Relaxed crystal structures

Sr5Al3F19 (I4/m), relaxed in r2SCAN:
{"group": "I4/m", "cell": {"a": 14.052, "c": 7.151}, "sites": [["Sr", "4d", 0, 0.5, 0.25], ["Sr", "8h", 0.0544, 0.2178, 0], ["Sr", "8h", 0.2535, 0.4239, 0], ["Al", "4e", 0, 0, 0.2523], ["Al", "8h", 0.1788, 0.6593, 0], ["F", "2a", 0, 0, 0], ["F", "2b", 0, 0, 0.5], ["F", "8h", 0.0728, 0.3831, 0], ["F", "8h", 0.1151, 0.5476, 0], ["F", "8h", 0.2327, 0.2457, 0], ["F", "16i", 0.047, 0.8818, 0.2406], ["F", "16i", 0.0949, 0.7009, 0.1748], ["F", "16i", 0.1051, 0.2441, 0.3276]]}

Sr2OI2 (Ibam), relaxed in r2SCAN:
{"group": "Ibam", "cell": {"a": 7.549, "b": 13.094, "c": 6.508}, "sites": [["Sr", "8j", 0.1703, 0.0891, 0], ["O", "4a", 0, 0, 0.25], ["I", "8j", 0.1507, 0.3497, 0]]}

Sr2LaSbO6 (P21/c), relaxed in r2SCAN:
{"group": "P2_1/c", "cell": {"a": 5.907, "b": 6.055, "c": 10.266, "beta": 124.69}, "sites": [["Sr", "4e", 0.2618, 0.0444, 0.7492], ["La", "2a", 0, 0, 0], ["Sb", "2d", 0.5, 0, 0.5], ["O", "4e", 0.1792, 0.0369, 0.2742], ["O", "4e", 0.2745, 0.6859, 0.0463], ["O", "4e", 0.3758, 0.229, 0.0557]]}

RbSr(CO3)F (P-6m2), relaxed in r2SCAN:
{"group": "P-6m2", "cell": {"a": 5.291, "c": 4.794}, "sites": [["Rb", "1a", 0, 0, 0], ["Sr", "1d", "1/3", "2/3", 0.5], ["C", "1f", "2/3", "1/3", 0.5], ["O", "3k", 0.8073, 0.1927, 0.5], ["F", "1c", "1/3", "2/3", 0]]}

SrPbGeO4 (P212121), relaxed in r2SCAN:
{"group": "P2_12_12_1", "cell": {"a": 6.008, "b": 7.323, "c": 9.966}, "sites": [["Sr", "4a", 0.0209, 0.2484, 0.2075], ["Pb", "4a", 0.0681, 0.4371, 0.592], ["Ge", "4a", 0.0247, 0.9634, 0.587], ["O", "4a", 0.0458, 0.5607, 0.0693], ["O", "4a", 0.1075, 0.7374, 0.5499], ["O", "4a", 0.2114, 0.4898, 0.8082], ["O", "4a", 0.2493, 0.9455, 0.1738]]}

RbSr2Nb3O10 (P4/mmm), relaxed in r2SCAN:
{"group": "P4/mmm", "cell": {"a": 3.933, "c": 15.24}, "sites": [["Rb", "1a", 0, 0, 0], ["Sr", "2g", 0, 0, 0.3543], ["Nb", "1d", 0.5, 0.5, 0.5], ["Nb", "2h", 0.5, 0.5, 0.2135], ["O", "2e", 0, 0.5, 0.5], ["O", "2h", 0.5, 0.5, 0.098], ["O", "2h", 0.5, 0.5, 0.372], ["O", "4i", 0, 0.5, 0.2407]]}

CsSrH3 (Pm-3m), relaxed in r2SCAN:
{"group": "Pm-3m", "cell": {"a": 4.865}, "sites": [["Cs", "1b", 0.5, 0.5, 0.5], ["Sr", "1a", 0, 0, 0], ["H", "3d", 0.5, 0, 0]]}
